Relaxed crystal structures

BaCrF4 (I4/mcm), relaxed in r2SCAN+U:
{"group": "I4/mcm", "cell": {"a": 6.018, "c": 11.211}, "sites": [["Ba", "4a", 0, 0, 0.25], ["Cr", "4d", 0, 0.5, 0], ["F", "16l", 0.1653, 0.6653, 0.1221]]}

CrF3 (Fd-3m), relaxed in r2SCAN:
{"group": "Fd-3m", "origin": 2, "cell": {"a": 10.156}, "sites": [["Cr", "16c", 0, 0, 0], ["F", "48f", 0.3132, 0.125, 0.125]]}

CrF3 (P6322), relaxed in r2SCAN+U:
{"group": "P6_322", "cell": {"a": 4.749, "c": 4.504}, "sites": [["Cr", "2c", "1/3", "2/3", 0.25], ["F", "6g", 0.3467, 0, 0]]}
